Relaxed structures: P-421m BaS3(001) on C2/c GdNbO4(110)

2 cells of BaS3(001) on 3 of GdNbO4(110), with [010] along [1-12]; the film is strained by +2.1% and −3.0% in the plane and +0.6% along its normal. The learned potential PET-MAD placed the film on the substrate, for up to three pairs of terminations. DFT then relaxed up to 6 Å on each side of the interface, with the rest of the substrate held and the rest of the film rigid, and the same atoms of each slab alone.

The strained slab of P-421m BaS3(001) alone (20 Ba and 60 S atoms), relaxed in r2SCAN+rVV10:
80
Lattice="2.7464 6.1138 0 -12.5386 6.1138 0 0 0 33.6" pbc="T T F"
S -2.555 3.404 6.553
S 1.49 6.352 6.552
S -8.825 6.461 6.553
S -4.778 9.408 6.552
S -1.906 1.82 7.736
S -8.175 4.877 7.735
Ba -5.041 3.352 8.419
Ba -0.533 4.88 8.385
Ba -11.311 6.41 8.419
Ba -6.803 7.937 8.384
S -3.667 6.409 9.263
S -9.938 9.466 9.263
S 0.954 2.796 10.381
S -5.315 5.853 10.38
S -2.018 6.964 10.38
S -8.288 10.021 10.379
S -2.534 3.465 10.669
S 1.469 6.295 10.669
S -8.803 6.522 10.668
S -4.801 9.352 10.668
S -1.907 1.823 11.78
S -8.177 4.88 11.779
Ba -5.042 3.351 12.643
Ba -0.529 4.876 12.636
Ba -11.311 6.408 12.643
Ba -6.798 7.933 12.636
S -3.665 6.41 13.483
S -9.934 9.467 13.483
S 0.961 2.812 14.617
S -5.308 5.869 14.617
S -2.019 6.95 14.615
S -8.288 10.008 14.615
S -2.553 3.476 14.818
S 1.489 6.286 14.82
S -8.822 6.533 14.818
S -4.78 9.343 14.82
S -1.905 1.826 15.908
S -8.174 4.883 15.908
Ba -5.042 3.351 16.832
Ba -0.529 4.876 16.826
Ba -11.311 6.408 16.832
Ba -6.798 7.933 16.826
S -3.665 6.41 17.672
S -9.934 9.467 17.672
S 0.961 2.812 18.807
S -5.308 5.869 18.807
S -2.019 6.95 18.805
S -8.288 10.008 18.805
S -2.553 3.476 19.007
S 1.489 6.286 19.01
S -8.822 6.533 19.007
S -4.78 9.343 19.01
S -1.905 1.826 20.098
S -8.174 4.883 20.098
Ba -5.042 3.351 21.022
Ba -0.529 4.876 21.015
Ba -11.311 6.408 21.022
Ba -6.798 7.933 21.015
S -3.667 6.409 21.855
S -9.936 9.466 21.855
S 0.951 2.793 22.983
S -5.319 5.85 22.983
S -2.015 6.965 22.982
S -8.284 10.022 22.982
S -2.536 3.465 23.248
S -8.805 6.522 23.248
S 1.473 6.292 23.251
S -4.796 9.348 23.251
S -1.902 1.824 24.34
S -8.172 4.881 24.34
Ba -5.039 3.353 25.247
Ba -0.531 4.882 25.241
Ba -11.309 6.41 25.247
Ba -6.8 7.939 25.241
S -3.673 6.411 25.915
S -9.942 9.468 25.915
S 0.972 2.83 27.089
S -5.298 5.887 27.089
S -2.039 6.937 27.082
S -8.308 9.994 27.082
